Relaxed surfaces of TiGeO4 (I41md)

Miller indices refer to the conventional cell with roughly a = 6.4 Å, c = 5.8 Å. A slab's termination, or an adsorbate's site, needn't be the most stable one. Unless it was free, the lattice is the bulk crystal's, which may come from another functional.

A (100) slab (8 Ge, 32 O and 8 Ti atoms), relaxed in r2SCAN:
48
Lattice="5.8772 0 0 0 6.3509 0 0 0 26.7109" pbc="T T F"
O 4.347 0 7.245
O 1.533 0 7.269
Ti 5.865 0 8.186
Ge 2.944 0 8.414
O 5.811 2 8.424
O 5.811 4.351 8.424
O 2.995 1.984 8.461
O 2.995 4.367 8.461
Ti 1.454 3.175 8.764
Ge 4.41 3.175 8.784
O 1.52 0 9.738
O 4.347 0 9.738
O 1.418 3.175 10.539
O 4.454 3.175 10.585
Ti 4.4 0 11.541
Ge 1.492 0 11.572
O 0.05 1.244 11.746
O 2.897 1.246 11.732
O 0.05 5.107 11.746
O 2.897 5.105 11.732
Ge 0.009 3.175 11.819
Ti 2.943 3.175 12.019
O 1.407 3.175 13.024
O 4.481 3.175 13.063
O 1.543 0 13.648
O 4.346 0 13.687
Ti 0.005 0 14.692
Ge 2.948 0 14.892
O 2.989 1.932 14.965
O 5.836 1.93 14.979
O 2.989 4.419 14.965
O 5.836 4.421 14.979
Ge 4.431 3.175 15.139
Ti 1.461 3.175 15.17
O 1.515 0 16.126
O 4.356 0 16.172
O 1.408 3.175 16.973
O 4.459 3.175 16.973
Ge 1.471 0 17.927
Ti 4.392 0 17.947
O 0.056 1.191 18.25
O 0.056 5.16 18.25
O 2.872 1.175 18.287
Ge 0.006 3.175 18.297
O 2.872 5.176 18.287
Ti 2.926 3.175 18.525
O 4.471 3.175 19.442
O 1.409 3.175 19.466

A (110) slab (6 Ge, 24 O and 6 Ti atoms), relaxed in r2SCAN:
36
Lattice="5.3668 0 0 -2.1487 4.9179 0 0 0 27.6838" pbc="T T F"
O 4.055 0.937 7.283
O 0.23 3.269 7.307
Ti 0.701 4.812 8.154
Ge -0.996 2.406 8.333
O 2.692 1.843 9.004
O -1.127 4.191 9.035
O 1.668 4.225 9.602
O 0.028 1.688 9.655
Ge -2.131 4.881 10.429
Ti 1.72 2.387 10.496
O 1.536 0.689 11.348
O 3.195 3.235 11.317
O 4.219 0.683 11.835
O 0.514 3.248 11.862
Ti -0.972 2.406 12.689
Ge 0.563 4.887 12.752
O 2.751 1.67 13.575
O -0.958 4.187 13.591
O 0.116 1.728 14.093
O 1.676 4.129 14.108
Ge 1.638 2.428 14.932
Ti -2.046 4.865 14.995
O 1.588 0.789 15.822
O 3.145 3.142 15.849
O 0.461 3.148 16.336
O 4.269 0.776 16.367
Ti 0.646 4.846 17.188
Ge -1.056 2.422 17.255
O -1.047 4.147 18.029
O 2.742 1.766 18.082
O -0.053 1.732 18.649
O 1.617 4.302 18.68
Ge -2.07 4.865 19.351
Ti 1.775 2.353 19.53
O 1.304 0.81 20.377
O 2.981 3.396 20.4
